Relaxed structures: amorphous Si77N18B5 at 2.387 g/cm³

A learned potential made each cell by melting and quenching, and DFT then relaxed it at 0 K.

A cell of the glass, at a fixed density (B5N17Si75), relaxed in r2SCAN+rVV10:
97
Lattice="11.8608 0 0 0 11.8608 0 0 0 11.8608" pbc="T T T"
Si 8.186 5.856 0.045
N 3.369 3.074 0.128
Si 8.945 10.182 0.138
Si 5.427 0.255 0.153
Si 1.409 6.648 0.346
Si 9.52 0.534 0.453
B 4.51 3.846 0.468
Si 3.952 10.32 0.554
Si 10.094 4.789 0.747
Si 6.792 7.708 0.659
Si 2 11.682 0.771
Si 2.926 1.892 1.411
Si 7.935 2.121 1.438
Si 0.778 2.751 1.506
Si 11.511 0.77 1.552
Si 11.583 6.141 1.923
Si 8.315 8.925 1.967
Si 2.909 6.689 2.138
Si 5.158 7.228 2.141
Si 0.722 9.951 2.064
Si 6.378 0.534 2.267
Si 9.352 3.594 2.638
Si 4.737 3.974 2.577
Si 4.139 9.272 2.694
Si 9.895 7.42 2.975
Si 4.482 1.713 3.132
N 11.354 10.298 3.317
Si 6.232 5.592 3.364
Si 2.054 8.482 3.364
Si 7.387 10.53 3.424
Si 11.497 3.173 3.514
Si 11.083 0.152 3.69
Si 8.555 5.526 3.768
Si 2.949 5.111 3.915
Si 0.526 5.217 4.035
Si 11.021 8.966 4.406
Si 5.418 9.891 4.47
Si 2.843 1.316 4.822
Si 0.524 1.529 5.002
Si 9.478 1.102 5.22
Si 8.637 10.787 5.404
N 9.812 9.479 5.517
Si 5.631 5.743 5.569
Si 1.165 8.234 5.582
Si 7.827 2.669 5.801
B 3.785 5.03 5.931
Si 7.909 5.02 6.045
Si 5.363 8.043 5.973
Si 3.656 3.001 6.197
Si 5.392 11.514 6.157
Si 5.726 1.922 6.255
Si 0.118 6.184 6.267
Si 3.153 11.572 6.518
N 10.438 6.814 6.845
Si 10.985 1.862 6.914
Si 9.694 8.391 6.881
Si 2.691 9.345 7.065
N 3.156 5.598 7.21
N 4.083 8.254 7.232
Si 7.357 8.296 7.181
Si 7.175 10.568 7.205
N 0.537 4.939 7.496
N 2.704 2.936 7.683
Si 9.398 5.635 7.843
N 2.478 0.377 8.012
Si 2.127 4.529 8.041
Si 7.217 2.045 8.076
Si 11.06 4.028 8.239
Si 3.792 6.83 8.201
Si 10.307 0.23 8.486
B 2.398 1.769 8.472
Si 10.509 9.791 8.593
N 2.221 9.816 8.723
Si 7.935 0.001 8.893
N 5.273 6.243 8.948
B 2.013 11.229 8.936
Si 6.579 7.484 9.162
Si 7.816 3.906 9.326
N 2.648 7.192 9.516
Si 5.735 4.767 9.672
N 1.942 1.942 9.832
N 2.277 4.733 9.787
Si 8.782 6.802 9.863
Si 2.494 8.836 10.158
B 2.158 6.081 10.31
Si 1.214 0.448 10.48
Si 10.796 1.167 10.518
Si 10.253 8.758 10.641
Si 5.738 8.916 10.744
Si 2.145 3.334 10.809
Si 11.084 3.514 10.767
Si 7.032 10.859 10.849
N 3.989 9.209 11.026
N 5.423 4.297 11.295
Si 7.165 3.764 11.611
Si 0.62 8.806 11.701
N 0.72 3.486 11.762

A cell of the glass, at a fixed density (B5N19Si79), relaxed in r2SCAN+rVV10:
103
Lattice="12.0878 0 0 0 12.0878 0 0 0 12.0878" pbc="T T T"
Si 7.458 8.16 0.181
Si 10.167 2.603 0.323
N 2.353 10.729 0.4
N 6.812 0.88 0.694
Si 9.679 8.821 0.691
Si 7.838 5.923 0.791
N 5.123 10.389 0.843
Si 0.023 3.653 0.942
Si 0.283 5.928 0.912
N 4.119 0.854 0.956
Si 0.992 9.77 1.044
Si 6.122 4.426 1.271
Si 5.53 11.993 1.341
Si 2.662 0.008 1.43
N 1.425 1.198 1.369
Si 10.803 10.711 1.5
Si 7.226 2.341 1.556
N 8.974 2.542 1.624
Si 2.592 6.062 1.634
Si 5.886 9.001 1.607
Si 10.8 7.256 2.013
B 1.098 1.89 2.636
N 0.295 3.11 2.573
Si 4.423 7.382 2.709
N 1.436 9.273 2.698
Si 8.952 6.133 2.973
N 2.839 11.414 3.014
N 5.997 11.691 2.983
Si 7.018 10.273 3.225
N 7.143 2.081 3.275
Si 8.882 2.325 3.421
Si 5.318 5.216 3.357
B 2.401 10.092 3.439
Si 0.267 8.161 3.51
Si 9.485 10.629 3.482
Si 3.019 4.954 3.74
N 1.597 1.499 3.936
Si 11.911 4.096 3.987
Si 6.098 0.926 4.068
Si 2.994 0.516 4.252
N 4.462 1.487 4.31
Si 9.63 4.31 4.361
Si 1.074 6.139 4.416
Si 9.513 0.454 4.828
Si 4.098 8.318 4.824
N 2.902 9.649 4.751
N 2.778 3.69 4.912
Si 7.986 7.287 4.896
Si 10.599 9.069 4.893
Si 1.296 2.78 5.099
Si 6.388 9.039 5.051
Si 6.026 4.152 5.429
Si 4.128 2.766 5.522
N 9.426 7.965 5.672
Si 7.417 0.322 5.906
B 2.89 10.518 5.933
N 2.814 11.96 5.898
Si 7.186 5.815 6.606
N 1.245 2.106 6.672
Si 7.351 2.556 6.651
Si 9.029 4.228 6.7
Si 1.524 6.432 6.721
Si 3.751 7.115 6.84
Si 7.188 10.231 6.935
Si 10.544 0.197 7.008
Si 2.791 1.335 6.974
Si 11.151 9.969 6.994
Si 9.129 8.745 7.258
Si 3.324 9.338 7.499
Si 12.026 1.949 7.813
Si 0.408 8.195 7.834
Si 10.797 3.955 8.296
Si 5.634 6.58 8.267
Si 5.389 9.788 8.344
Si 0.108 5.875 8.566
N 2.897 1.344 8.702
Si 6.22 2.648 8.713
Si 8.912 11.922 8.731
Si 8.771 7.652 9.434
Si 1.963 9.142 9.377
B 5.745 8.173 9.478
Si 1.362 1.25 9.632
Si 4.43 1.359 9.568
Si 0.737 11.131 9.621
Si 6.136 4.752 9.687
Si 8.113 1.777 9.755
Si 5.092 11.325 9.986
Si 10.61 11.046 10.152
Si 9.56 3.517 10.272
B 7.223 8.616 10.318
Si 7.359 10.648 10.253
Si 8.314 5.475 10.516
Si 4.056 8.129 10.591
Si 10.479 8.746 10.604
Si 1.003 6.069 10.756
Si 0.599 8.313 11.207
Si 4.743 4.308 11.525
Si 3.224 6.074 11.473
Si 7.956 0.342 11.592
Si 3.894 10.183 11.712
Si 3.883 2.103 11.757
Si 1.531 2.183 11.94
Si 10.254 0.273 12.079

A cell of the glass, at a fixed density (B5N17Si75), relaxed in r2SCAN+rVV10:
97
Lattice="11.8608 0 0 0 11.8608 0 0 0 11.8608" pbc="T T T"
Si 9.744 1.034 0.009
Si 5.312 10.298 0.098
Si 9.461 4.777 0.162
Si 5.586 0.884 0.569
Si 1.822 3.902 0.632
Si 5.608 6.846 0.696
Si 0.177 7.817 0.755
Si 3.991 8.51 0.929
Si 5.531 4.493 0.979
Si 7.777 0.664 1.106
Si 0.543 10.469 1.287
Si 7.878 9.228 1.386
Si 10.272 9.425 1.382
Si 11.426 4.142 1.654
Si 7.782 4.492 1.74
Si 10.525 1.963 2.113
Si 3.687 3.873 2.243
Si 5.085 11.42 2.352
Si 8.209 2.392 2.531
Si 6.681 7.551 2.613
Si 1.369 7.023 2.751
Si 7.339 11.009 2.796
B 1.589 10.671 3.071
Si 3.576 6.002 3.295
Si 4.528 8.166 3.378
Si 3.493 10.242 3.596
Si 0.265 5.192 3.729
Si 7.794 5.775 3.671
Si 10.271 9.181 3.658
B 1.39 0.373 3.825
Si 0.743 9.028 3.937
Si 11.293 0.84 4.076
Si 4.302 2.43 4.105
Si 6.806 2.05 4.375
B 2.448 1.539 4.475
Si 9.149 7.398 4.609
Si 1.214 3.2 4.799
N 4.179 5.609 4.885
Si 9.918 11.053 5.044
Si 7.619 11.712 5.013
Si 7.363 4.121 5.408
Si 11.181 6.506 5.482
Si 4.515 4.152 5.746
Si 4.53 7.141 5.7
Si 11.087 2.482 5.757
Si 3.956 10.29 6.002
Si 7.469 8.114 6.225
Si 0.542 8.452 6.184
Si 2.796 0.578 6.287
N 6.076 7.106 6.546
Si 6.387 10.327 6.491
Si 9.313 3.677 6.624
N 6.093 4.435 6.556
N 3.312 6.933 6.996
Si 11.133 10.258 6.982
N 3.392 3.941 7.108
Si 2.652 8.53 7.252
Si 10.639 5.413 7.39
Si 3.793 2.27 7.691
Si 6.237 5.795 7.683
Si 8.937 6.935 7.707
Si 0.971 11.768 7.673
Si 11.237 1.548 7.88
Si 3.295 5.492 8
N 9.591 0.911 8.274
Si 8.53 2.344 8.447
Si 6.174 1.82 8.511
N 10.24 10.036 8.507
N 4.885 5.569 8.737
N 7.645 6.134 8.657
Si 6.447 11.341 8.679
Si 9.819 8.49 9.149
N 2.056 5.505 9.215
Si 0.285 5.291 9.26
Si 9.518 11.398 9.322
Si 2.583 9.384 9.45
B 1.389 10.973 9.456
Si 11.7 3.034 9.677
N 7.858 10.978 9.714
Si 3.25 1.389 9.83
Si 4.331 10.981 9.856
N 8.326 8.521 10.085
Si 7.844 6.825 10.261
Si 5.047 5.482 10.424
B 7.698 9.724 10.527
Si 5.234 2.321 10.636
Si 9.517 2.967 10.563
Si 10.924 6.959 10.629
N 10.46 11.692 10.791
Si 2.676 5.728 10.901
N 9.337 6.229 11.044
N 6.316 6.589 10.97
Si 1.37 1.974 11.108
N 5.467 3.95 11.15
Si 0.36 11.624 11.065
Si 2.238 8.032 11.38
N 6.964 9.693 11.789

A cell of the glass, at a fixed density (B5N19Si79), relaxed in r2SCAN+rVV10:
103
Lattice="12.0878 0 0 0 12.0878 0 0 0 12.0878" pbc="T T T"
N 10.311 10.437 0.037
Si 3.677 4.461 0.237
N 11.147 8.09 0.214
Si 5.034 0.723 0.326
Si 5.579 2.945 0.351
B 10.08 9.059 0.419
Si 6.486 11.038 0.525
N 8.076 11.755 0.559
Si 4.697 6.509 0.683
Si 11.448 11.545 0.688
N 1.724 7.491 0.822
Si 1.4 2.091 0.901
Si 11.245 4.301 0.863
N 8.883 8.636 1.088
Si 6.804 5.691 1.186
Si 2.543 10.615 1.152
N 10.488 0.748 1.443
Si 3.111 0.717 1.541
Si 0.219 8.125 1.495
Si 1.703 4.278 1.557
Si 11.407 2.184 1.818
N 3.698 9.435 1.82
Si 8.491 7.101 1.911
Si 3.132 7.737 1.901
N 6.524 10.024 1.946
Si 8.915 0.313 2.023
Si 8.154 9.655 2.301
Si 0.578 10.327 2.281
Si 6.216 3.693 2.44
Si 10.06 5.437 2.521
Si 5.067 9.856 2.848
N 9.087 10.919 3.031
Si 7.799 2.149 3.44
Si 11.489 7.015 3.362
N 8.128 8.226 3.397
N 2.77 7.426 3.632
Si 3.554 1.382 3.699
Si 1.994 4.309 3.87
N 5.311 8.458 3.909
Si 0.137 2.742 3.985
Si 4.399 3.546 4.117
Si 9.074 4.231 4.309
Si 1.427 6.516 4.394
Si 4.784 11.671 4.36
Si 9.721 8.116 4.461
Si 1.133 10.912 4.563
Si 1.51 1.1 4.735
Si 6.836 8.354 4.686
Si 9.601 10.467 4.743
Si 3.898 8.026 4.863
Si 6.694 0.843 5.242
N 6.969 6.84 5.483
Si 3.238 10.21 5.479
Si 8.641 6.293 5.602
Si 10.841 3.588 5.66
Si 7.576 10.702 5.774
B 5.466 3.859 5.855
Si 11.49 10.806 6.139
N 4.3 6.939 6.212
Si 5.748 5.875 6.325
B 6.561 2.584 6.516
Si 0.978 6.9 6.722
Si 1.126 2.122 6.798
Si 4.454 2.952 7.348
Si 11.633 5.067 7.319
Si 9.815 2.422 7.505
Si 11.528 0.628 7.596
Si 3.151 6.64 7.567
Si 12.029 8.972 7.632
Si 2.994 1.137 7.693
B 7.728 2.857 7.736
Si 3.392 10.921 7.667
Si 9.603 6.206 7.763
N 6.462 5.842 7.945
Si 7.581 11.154 8.061
Si 7.826 4.809 8.364
Si 3.768 4.697 8.768
Si 5.403 10.987 8.93
Si 10.209 8.163 9.004
Si 1.757 9.899 9.007
Si 8.302 1.103 9.139
Si 11.014 3.671 9.173
Si 5.708 5.825 9.509
Si 2.922 7.961 9.592
Si 8.392 9.669 9.674
Si 11.33 0.754 9.98
Si 2.868 1.138 9.995
N 11.875 2.409 10.026
Si 5.158 0.908 10.094
B 6.801 2.102 10.133
N 9.611 0.582 10.301
Si 2.27 4.73 10.524
Si 6.234 9.612 10.659
Si 1.326 2.673 10.776
Si 4.96 7.695 10.762
Si 11.242 7.089 10.88
Si 1.748 11.313 10.922
Si 10.093 4.949 10.967
N 6.825 3.139 11.145
Si 7.555 4.757 11.055
Si 1.532 6.866 11.183
Si 9.078 11.286 11.26
N 0.157 12.036 11.276

A cell of the glass, at a fixed density (B5N17Si75), relaxed in r2SCAN+rVV10:
97
Lattice="11.8608 0 0 0 11.8608 0 0 0 11.8608" pbc="T T T"
Si 9.091 8.336 0.197
Si 4.242 10.886 0.16
N 3.912 4.807 0.264
Si 9.409 6.081 0.328
Si 11.809 5.888 0.444
Si 3.519 6.537 0.603
Si 5.843 7.189 0.773
N 10.609 8.717 0.95
Si 0.611 11.324 0.997
Si 6.343 11.181 1.225
Si 7.69 2.736 1.312
Si 7.138 9.021 1.394
Si 2.796 2.083 1.916
Si 11.202 3.114 1.919
Si 3.966 4.125 1.881
Si 2.634 10.628 1.901
Si 10.699 11.456 2.538
Si 9.462 1.721 2.581
Si 10.604 9.077 2.62
Si 11.215 5.346 2.683
Si 6.729 6.009 2.741
Si 9.092 6.432 2.746
Si 6.078 3.809 2.94
Si 2.984 6.493 2.922
Si 1.926 8.731 3.24
Si 0.907 2.154 3.344
N 9.371 8.078 3.329
Si 3.642 0.337 3.378
N 0.178 8.645 3.532
Si 6.385 9.076 3.62
Si 5.826 11.381 3.579
Si 5.023 7.168 3.915
Si 1.038 5.623 4.278
Si 0.111 0.147 4.412
B 8.986 8.572 4.664
N 7.655 9.134 4.88
Si 9.323 2.118 4.968
N 6.804 11.855 4.98
Si 1.423 3.508 5.135
Si 11.707 8.264 5.223
Si 2.332 11.598 5.253
Si 5.657 3.36 5.409
N 0.36 6.651 5.53
Si 2.49 9.253 5.491
Si 7.106 1.566 5.718
N 10.069 8.634 5.663
Si 7.339 10.493 5.948
Si 4.022 7.447 5.984
Si 10.121 0.233 6.066
Si 11.169 3.131 6.247
N 0.881 9.188 6.268
Si 3.442 3.319 6.408
N 8.925 10.881 6.614
Si 8.63 5.688 6.709
Si 3.015 5.526 6.967
N 6.053 9.974 7.052
Si 0.718 6.109 7.18
Si 9.637 9.394 7.177
Si 5.769 8.186 7.262
B 7.695 7.371 7.373
Si 2.117 0.615 7.486
Si 11.671 1.188 7.484
Si 7.064 4.154 7.491
Si 10.594 4.81 7.82
N 8.427 8.469 7.971
Si 0.65 9.148 7.991
Si 7.297 1.841 8.056
B 3.337 2.119 8.052
N 10.89 9.657 8.323
N 0.909 7.448 8.363
Si 5.082 1.281 8.581
Si 5.648 10.801 8.569
Si 1.982 10.743 9.109
Si 3.242 5.87 9.212
Si 4.613 7.738 9.301
B 1.612 7.011 9.521
Si 7.807 8.987 9.535
N 7.158 10.628 9.458
Si 10.897 1.179 9.667
Si 8.055 0.234 9.791
B 3.681 2.519 9.792
Si 6.617 4.854 9.789
Si 3.991 9.853 9.907
N 9.749 11.727 9.922
Si 10.347 3.463 9.988
Si 10.459 10.104 9.975
Si 6.544 7.134 10.394
Si 4.397 4.309 10.471
N 9.168 9.129 10.541
Si 0.965 0.351 10.743
Si 4.686 1.179 11.057
Si 2.211 2.201 11.319
Si 8.407 4.17 11.293
Si 1.476 7.486 11.435
Si 0.225 3.667 11.609
Si 6.929 1.095 11.743
Si 0.026 9.368 11.791

A cell of the glass, at a fixed density (B5N19Si79), relaxed in r2SCAN+rVV10:
103
Lattice="12.0878 0 0 0 12.0878 0 0 0 12.0878" pbc="T T T"
B 10.976 4.984 0.041
Si 11.498 11.113 0.139
Si 1.608 11.837 0.418
N 1.749 2.858 0.521
B 8.488 5.601 0.491
Si 7.731 9.427 0.504
Si 9.447 1.504 0.74
Si 6.011 7.694 0.865
Si 5.681 3.712 1.092
N 2.829 7.584 1.062
N 1.152 5.588 1.28
B 11.784 5.668 1.414
B 2.073 6.583 1.817
Si 5.486 0.255 1.904
N 8.403 5.613 1.932
N 1.73 0.431 2.018
Si 2.036 2.154 2.108
Si 0 8.948 2.092
Si 7.858 0.373 2.231
Si 6.744 5.288 2.417
N 1.605 9.699 2.436
Si 10.6 10.696 2.422
Si 4.39 2.307 2.479
Si 10.396 2.928 2.545
N 5.875 6.849 2.475
Si 2.818 8.531 2.519
N 11.12 6.21 2.581
Si 8.32 10.217 2.69
Si 9.767 5.162 2.954
N 2.216 7.061 3.214
N 4.31 9.07 3.181
Si 1.668 11.253 3.204
B 11.514 7.418 3.266
Si 4.64 10.768 3.521
Si 0.448 2.897 3.673
Si 8.801 1.777 3.832
Si 5.151 7.651 3.809
Si 7.152 3.463 4.027
N 3.15 11.442 4.115
Si 11.818 11.18 4.4
Si 5.165 2.477 4.726
N 9.53 5.407 4.678
N 11.297 7.594 4.664
N 5.813 10.952 4.813
Si 2.454 6.642 4.861
Si 7.06 9.692 4.892
Si 3.128 0.879 4.978
N 4.21 6.749 5.007
N 6.25 8.164 5.025
Si 0.977 4.753 5.119
Si 0.15 1.225 5.369
Si 10.948 6.055 5.497
Si 8.265 4.617 5.627
Si 11.656 9.064 5.602
Si 5.675 0.345 5.739
Si 9.965 1.241 5.9
Si 5.358 7.256 6.283
Si 1.591 8.287 6.497
Si 2.316 3.733 6.798
Si 4.746 3.563 6.862
Si 8.055 9.79 6.956
Si 8.936 2.937 7.07
Si 6.546 5.373 7.071
Si 3.674 0.103 7.244
Si 1.664 1.496 7.236
Si 7.387 1.16 7.307
Si 10.098 8.806 7.342
Si 9.117 11.742 7.451
Si 2.923 9.964 7.633
Si 10.378 6.521 7.708
Si 4.609 8.471 8.238
Si 0.56 6.945 8.269
Si 4.89 1.743 8.543
Si 1.446 4.794 8.632
Si 8.275 5.762 8.706
N 6.552 1.321 8.817
Si 6.675 9.42 8.952
Si 10.137 10.349 9.124
Si 9.58 2.659 9.297
Si 0.701 1.549 9.419
Si 11.745 3.606 9.666
Si 1.824 10.361 9.663
Si 7.771 7.606 9.948
Si 11.905 11.579 9.942
Si 3.357 7.374 10.005
Si 1.131 8.207 10.129
Si 7.686 1.11 10.181
Si 2.956 5.131 10.424
Si 8.598 4.299 10.568
Si 4.334 2.011 10.731
Si 6.984 10.969 10.836
Si 9.464 8.856 11.022
Si 5.019 4.308 11.066
Si 2.1 1.704 11.303
N 11.924 4.333 11.267
Si 6.745 6.1 11.455
Si 3.277 10.546 11.543
Si 5.079 12.041 11.667
N 9.594 5.164 11.77
Si 11.673 8.696 11.873
Si 7.549 2.686 11.963
Si 3.923 8.29 12.02
Si 1.403 4.468 12.055
